Relaxed structures from a DFT study of SiBr adsorbed on Si-terminated tetragonal MoSi2(112) precovered with 12.1 O per nm²

They can include metastable forms and reference structures, such as a clean host or a free molecule. Learned potentials proposed many of the starting structures, and made any amorphous part.

A slab (BrMo24O15Si61), relaxed in rev-vdW-DF2 with the first 48 atoms held:
101
Lattice="12.8556 0 0 -3.222 9.6417 0 0 0 25" pbc="T T F"
Si 3.178 3.18 6
Si 9.606 3.18 6
Si -0.039 6.394 6
Si 6.389 6.394 6
Si 3.172 9.608 6
Si 9.6 9.608 6
Si 5.609 2.397 6.673
Si 12.036 2.397 6.673
Si 2.392 5.611 6.673
Si 8.82 5.611 6.673
Si -0.825 8.825 6.673
Si 5.603 8.825 6.673
Mo 1.581 1.583 7.321
Mo 8.009 1.583 7.321
Mo 4.793 4.797 7.321
Mo 11.22 4.797 7.321
Mo 1.576 8.011 7.321
Mo 8.004 8.011 7.321
Si 3.982 0.769 7.968
Si 10.41 0.769 7.968
Si 0.765 3.983 7.968
Si 7.193 3.983 7.968
Si 3.977 7.197 7.968
Si 10.404 7.197 7.968
Si 3.196 3.199 8.641
Si 9.624 3.199 8.641
Si -0.02 6.413 8.641
Si 6.407 6.413 8.641
Si 3.191 9.627 8.641
Si 9.619 9.627 8.641
Mo 5.597 2.385 9.289
Mo 12.024 2.385 9.289
Mo 2.38 5.599 9.289
Mo 8.808 5.599 9.289
Mo -0.836 8.813 9.289
Mo 5.591 8.813 9.289
Si 1.57 1.571 9.937
Si 7.997 1.571 9.937
Si 4.781 4.785 9.937
Si 11.209 4.785 9.937
Si 1.564 7.999 9.937
Si 7.992 7.999 9.937
Si 4 0.787 10.609
Si 10.428 0.787 10.609
Si 0.784 4.001 10.609
Si 7.212 4.001 10.609
Si 3.995 7.215 10.609
Si 10.423 7.215 10.609
Mo 3.205 3.191 11.186
Mo 9.611 3.196 11.203
Mo -0.025 6.429 11.189
Mo 6.395 6.414 11.195
Mo 3.198 9.619 11.242
Mo 9.607 9.623 11.202
Si 5.601 2.416 12.011
Si 11.991 2.407 12.02
Si 2.428 5.564 11.969
Si 8.793 5.628 12.004
Si 5.602 8.794 12.016
Si -0.855 8.808 12.135
Si 1.667 1.684 12.511
Si -1.537 4.888 12.505
Si 4.88 4.893 12.525
Si 1.618 8.082 12.512
Si 8.116 1.642 12.558
Si 8.094 8.059 12.576
Mo 0.839 4.004 13.089
Mo 7.213 4.013 13.103
Mo 10.448 0.74 13.215
Mo 4.016 0.801 13.188
Mo 3.94 7.227 13.184
Mo 10.407 7.191 13.171
Si 6.052 0.463 14.431
O 12.384 0.848 14.475
Si 2.226 5.809 14.54
Si 5.697 8.708 14.614
O 0.525 5.508 14.7
O 3.925 8.872 14.705
O 4.002 2.628 14.81
O 9.18 3.956 14.774
Si 0.066 2.458 14.902
Si 10.121 2.572 14.897
O 5.68 7.023 14.885
Si 9.835 8.976 14.852
Si -0.345 9.07 14.894
Si 5.658 3.16 14.951
Si 2.475 3.352 15.002
Si 6.62 5.581 15.027
Si 9.518 5.652 15.036
Si -0.848 6.48 15.018
O 6.35 1.698 15.51
O 11.543 2.986 15.658
O 2.84 4.81 15.736
O 0.098 7.695 15.711
O -1.715 9.487 15.736
O 8.054 6.033 15.757
O 1.389 2.487 15.935
O 5.796 4.46 16.001
O 10.878 5.755 16.04
Si 9.484 0.632 16.253
Br 8.281 9.072 16.94
